Relaxed point defects in AgZn2InS4 (I-42m)

Each is one defect in a periodic cell, named by the atoms that it adds and removes. Nearby atoms may have rearranged, and its site needn't be the most stable one. Unless it was free, the lattice is the bulk crystal's, which may come from another functional.

One Zn vacancy (Ag8In8S32Zn15), relaxed in r2SCAN:
63
Lattice="-11.1763 0 0 0 -11.1763 0 16.7645 16.7645 11.2356" pbc="T T T"
Ag -11.118 -5.638 0.033
In -8.385 -2.789 0.006
In -2.791 -2.799 0.006
Ag -0.058 0.05 0.033
In -2.76 -8.448 0.066
In -8.416 -8.316 0.066
S -4.175 -7.003 1.526
S -6.995 -4.162 1.526
S -1.416 -4.179 1.523
S -4.181 -1.426 1.526
S 1.416 -1.409 1.523
S -7.002 1.415 1.526
S 1.404 -7.003 1.585
S -1.404 1.414 1.585
Zn 2.77 -5.604 2.765
Zn -5.588 -2.794 2.809
Zn 0 -2.794 2.811
Zn -2.77 0.015 2.765
Zn -5.588 2.794 2.807
Zn -2.779 -5.612 2.852
Zn 2.779 0.024 2.852
S 1.38 1.39 4.033
S -1.38 4.198 4.033
S -4.22 -4.201 4.092
S 1.379 -4.208 4.091
S -1.379 -1.381 4.091
S 4.22 -1.387 4.092
S -4.203 1.378 4.094
S 4.203 4.21 4.094
In 0.066 0.034 5.552
In 5.593 0.003 5.612
Ag 2.744 2.736 5.585
Ag -2.744 2.853 5.585
In -0.066 5.554 5.552
In 5.584 5.585 5.612
Ag 2.79 8.379 5.629
Ag 8.386 8.385 5.629
S 9.809 1.364 7.117
S 1.367 4.224 7.117
S 4.204 1.374 7.15
S 6.972 4.214 7.15
S 4.222 6.962 7.159
S 9.809 6.961 7.151
S 1.368 9.804 7.151
S 6.955 9.803 7.159
Zn 5.588 2.794 8.427
Zn 11.176 2.794 8.391
Zn 2.77 5.591 8.417
Zn 8.385 5.612 8.437
Zn 11.176 8.382 8.427
Zn 2.791 11.152 8.437
Zn 8.406 11.174 8.417
Zn 5.588 8.382 8.463
S 4.168 4.178 9.703
S 9.756 4.161 9.694
S 7.018 7.015 9.736
S 12.598 7.015 9.702
S 4.158 9.75 9.736
S 9.755 9.75 9.702
S 7.008 12.587 9.703
S 12.597 12.604 9.694
Ag 11.173 5.592 11.225
Ag 11.18 11.173 11.225
